Relaxed surfaces of Nb5Si3 (I4/mcm)

Miller indices refer to the conventional cell with roughly a = 10.0 Å, c = 5.1 Å. A slab's termination, or an adsorbate's site, needn't be the most stable one. Unless it was free, the lattice is the bulk crystal's, which may come from another functional.

A (001) slab with S added as an adsorbate (Nb40SSi24), relaxed in r2SCAN with the first 32 atoms held:
65
Lattice="10.0497 0 0 0 10.0497 0 0 0 23.6409" pbc="T T F"
Si 0 0 6.234
Nb 5.025 0 6.201
Nb 0 5.025 6.201
Si 5.025 5.025 6.234
Nb 2.247 0.69 7.46
Si 6.733 1.709 7.523
Nb 9.36 2.247 7.46
Nb 4.335 2.777 7.46
Si 1.709 3.316 7.523
Nb 7.272 4.335 7.46
Nb 2.777 5.714 7.46
Si 8.341 6.733 7.523
Nb 5.714 7.272 7.46
Nb 0.69 7.802 7.46
Si 3.316 8.341 7.523
Nb 7.802 9.36 7.46
Si 0 0 8.672
Nb 5.025 0 8.672
Nb 0 5.025 8.672
Si 5.025 5.025 8.672
Nb 7.849 0.765 9.938
Si 3.372 1.653 9.938
Nb 0.765 2.2 9.938
Nb 5.79 2.824 9.938
Si 8.397 3.372 9.938
Nb 2.824 4.26 9.938
Nb 7.225 5.79 9.938
Si 1.653 6.678 9.938
Nb 4.26 7.225 9.938
Nb 9.285 7.849 9.938
Si 6.678 8.397 9.938
Nb 2.2 9.285 9.938
Si 0 0 11.208
Si 5.025 5.025 11.168
Nb 5.025 0 11.261
Nb 0 5.025 11.26
Nb 4.239 2.831 12.442
Nb 7.218 4.238 12.442
Nb 2.832 5.811 12.442
Nb 5.811 7.218 12.442
Nb 2.173 0.769 12.459
Si 6.632 1.618 12.546
Nb 9.281 2.173 12.459
Si 1.618 3.417 12.546
Si 8.431 6.632 12.547
Nb 0.768 7.877 12.459
Si 3.417 8.431 12.547
Nb 7.877 9.281 12.459
Si 5.025 5.025 13.558
Si 0 0 13.784
Nb 5.025 0 14.021
Nb 0 5.025 14.021
Nb 7.81 0.693 14.821
Nb 0.694 2.24 14.82
Nb 9.357 7.81 14.821
Nb 2.24 9.357 14.822
Si 3.304 1.721 14.933
Nb 5.7 2.896 14.873
Si 8.329 3.304 14.933
Nb 2.895 4.35 14.873
Nb 7.153 5.699 14.873
Si 1.721 6.746 14.932
Nb 4.351 7.154 14.873
Si 6.747 8.329 14.933
S 5.024 5.025 16.265

A (001) slab with S added as an adsorbate (Nb40SSi24), relaxed in r2SCAN with the first 32 atoms held:
65
Lattice="10.0497 0 0 0 10.0497 0 0 0 23.6409" pbc="T T F"
Si 3.326 1.699 6.141
Si 8.351 3.326 6.141
Si 1.699 6.723 6.141
Si 6.723 8.351 6.141
Nb 7.809 0.714 6.334
Nb 0.714 2.241 6.334
Nb 5.739 2.784 6.334
Nb 2.784 4.311 6.334
Nb 7.266 5.739 6.334
Nb 4.311 7.266 6.334
Nb 9.336 7.809 6.334
Nb 2.241 9.336 6.334
Nb 5.025 0 7.17
Nb 0 5.025 7.17
Si 0 0 7.358
Si 5.025 5.025 7.358
Nb 2.2 0.765 8.672
Si 6.678 1.653 8.672
Nb 9.285 2.2 8.672
Nb 4.26 2.824 8.672
Si 1.653 3.372 8.672
Nb 7.225 4.26 8.672
Nb 2.824 5.79 8.672
Si 8.397 6.678 8.672
Nb 5.79 7.225 8.672
Nb 0.765 7.849 8.672
Si 3.372 8.397 8.672
Nb 7.849 9.285 8.672
Si 0 0 9.938
Nb 5.025 0 9.938
Nb 0 5.025 9.938
Si 5.025 5.025 9.938
Nb 7.84 0.775 11.192
Nb 0.77 2.203 11.193
Nb 5.787 2.812 11.217
Si 8.408 3.387 11.222
Nb 2.822 4.254 11.194
Nb 7.225 5.794 11.199
Si 1.638 6.666 11.222
Nb 4.25 7.235 11.192
Nb 9.281 7.85 11.2
Si 6.658 8.416 11.227
Nb 2.213 9.287 11.217
Si 3.379 1.645 11.268
Si 0.002 0.004 12.468
Si 5.022 5.022 12.468
Nb 10.041 5.034 12.523
Nb 5.029 10.045 12.53
Si 1.704 3.32 13.559
Si 6.739 1.686 13.665
Nb 9.364 2.246 13.684
Nb 7.266 4.323 13.682
Nb 2.779 5.709 13.682
Si 8.355 6.719 13.652
Nb 5.754 7.247 13.676
Nb 0.702 7.809 13.68
Si 3.339 8.335 13.664
Nb 7.827 9.32 13.675
Nb 2.225 0.689 13.817
Nb 4.335 2.799 13.816
Si 5.031 5.057 14.921
Si 10.017 10.043 14.92
Nb 0.034 4.972 14.974
Nb 5.119 9.953 15.03
S 3.521 1.504 15.813

A (101) slab with S added as an adsorbate (Nb20SSi12), relaxed in r2SCAN with the first 16 atoms held:
33
Lattice="7.5437 0 0 0.8496 7.4957 0 0 0 23.1353" pbc="T T F"
Nb 3.687 0.233 6.444
Si 1.249 1.078 6.81
Si 0.562 4.921 6.771
Nb 5.52 5.091 6.831
Nb 2.681 3.269 6.966
Nb 7.262 7.381 7.213
Si 5.082 2.24 7.3
Nb 2.666 6.136 7.763
Nb 7.454 2.819 8.282
Si 5.041 6.664 8.874
Nb 2.827 1.466 9.043
Nb 4.614 4.094 9.097
Si 0.454 0.365 9.189
Nb 7.448 5.593 9.373
Si 2.001 3.959 9.619
Nb 5.595 1.201 9.93
Nb 2.81 6.298 10.697
Si 6.4 3.528 11.048
Nb 0.949 1.897 11.257
Si 7.945 7.124 11.442
Nb 3.784 3.41 11.52
Nb 5.559 6.025 11.601
Si 3.349 0.834 11.804
Nb 0.947 4.681 12.344
Nb 5.757 1.351 12.888
Si 3.351 5.308 13.315
Nb 1.139 0.112 13.419
Nb 2.834 2.506 13.804
Si 0.315 2.581 13.829
Nb 5.666 4.158 13.785
Si 7.155 6.37 13.817
Nb 4.794 7.292 14.281
S 4.774 2.058 15.186

A (101) slab with S added as an adsorbate (Nb20SSi12), relaxed in r2SCAN with the first 16 atoms held:
33
Lattice="7.5437 0 0 0.8496 7.4957 0 0 0 23.1353" pbc="T T F"
Nb 3.687 0.233 6.444
Si 1.249 1.078 6.81
Si 0.562 4.921 6.771
Nb 5.52 5.091 6.831
Nb 2.681 3.269 6.966
Nb 7.262 7.381 7.213
Si 5.082 2.24 7.3
Nb 2.666 6.136 7.763
Nb 7.454 2.819 8.282
Si 5.041 6.664 8.874
Nb 2.827 1.466 9.043
Nb 4.614 4.094 9.097
Si 0.454 0.365 9.189
Nb 7.448 5.593 9.373
Si 2.001 3.959 9.619
Nb 5.595 1.201 9.93
Nb 2.798 6.306 10.712
Si 6.391 3.522 11.011
Nb 0.959 1.905 11.255
Nb 3.782 3.373 11.528
Si 7.936 7.148 11.45
Nb 5.567 6.001 11.571
Si 3.331 0.823 11.836
Nb 0.943 4.68 12.313
Nb 5.723 1.358 12.878
Si 3.283 5.242 13.291
Nb 1.093 0.124 13.517
Nb 5.658 4.213 13.649
Si 7.793 2.639 13.754
Si 7.152 6.402 13.821
Nb 2.856 2.464 13.9
Nb 4.718 7.145 14.233
S 2.348 0.81 15.663
